Relaxed structures from a DFT study of a free-standing 1.09 nm thick (112) film of TaP (I41md); 10 atomic layers, unlike faces with the top one Ta-terminated

They can include metastable forms, forms that only their symmetry keeps from distorting, and reference structures, such as a clean host or a free molecule. Many lattices were held, and may come from another functional.

A film (10 P and 10 Ta atoms), relaxed in PBEsol:
20
Lattice="4.702 0 0 0 6.1641 0 0 0 24.1" pbc="T T F"
P 2.421 2.704 7.488
P 1.106 5.786 7.488
Ta 3.486 0.502 8.01
Ta 0.04 3.584 8.01
P 4.69 1.804 9.705
P 3.538 4.887 9.705
Ta 2.347 2.689 10.051
Ta 1.18 5.771 10.051
P 2.355 0.912 11.885
P 1.172 3.994 11.885
Ta 0 1.795 12.215
Ta 3.526 4.877 12.215
P 0.033 0.02 13.967
P 3.493 3.102 13.967
Ta 2.374 0.889 14.449
Ta 1.153 3.971 14.449
Ta 4.65 0.005 16.342
Ta 3.578 3.087 16.342
P 1.197 2.189 16.389
P 2.33 5.271 16.389

A film (10 P and 10 Ta atoms), relaxed in r2SCAN:
20
Lattice="4.702 0 0 0 6.1641 0 0 0 24.1" pbc="T T F"
P 2.443 2.701 7.439
P 1.084 5.784 7.439
Ta 3.483 0.501 7.986
Ta 0.044 3.583 7.986
P 4.689 1.802 9.688
P 3.54 4.884 9.688
Ta 2.348 2.69 10.028
Ta 1.179 5.772 10.028
P 2.351 0.909 11.882
P 1.175 3.991 11.882
Ta 4.698 1.795 12.217
Ta 3.53 4.877 12.217
P 0.025 0.021 13.989
P 3.501 3.103 13.989
Ta 2.367 0.895 14.466
Ta 1.16 3.977 14.466
Ta 4.657 0.001 16.368
P 1.191 2.194 16.436
Ta 3.572 3.083 16.368
P 2.336 5.276 16.436

A film (10 P and 10 Ta atoms, net moment 1.7 μB), relaxed in r2SCAN:
20
Lattice="4.702 0 0 0 6.1641 0 0 0 24.1" pbc="T T F"
P 2.442 2.697 7.439
P 1.084 5.779 7.439
Ta 3.481 0.498 7.985
Ta 0.046 3.58 7.985
P 4.688 1.797 9.689
P 3.541 4.879 9.689
Ta 2.347 2.684 10.027
Ta 1.179 5.766 10.027
P 2.348 0.904 11.882
P 1.178 3.986 11.882
Ta 4.694 1.791 12.219
Ta 3.535 4.874 12.219
P 0.022 0.016 13.994
P 3.505 3.098 13.994
Ta 2.358 0.894 14.46
Ta 1.168 3.976 14.46
Ta 4.649 0.019 16.375
P 1.205 2.207 16.43
Ta 3.579 3.101 16.375
P 2.321 5.289 16.43
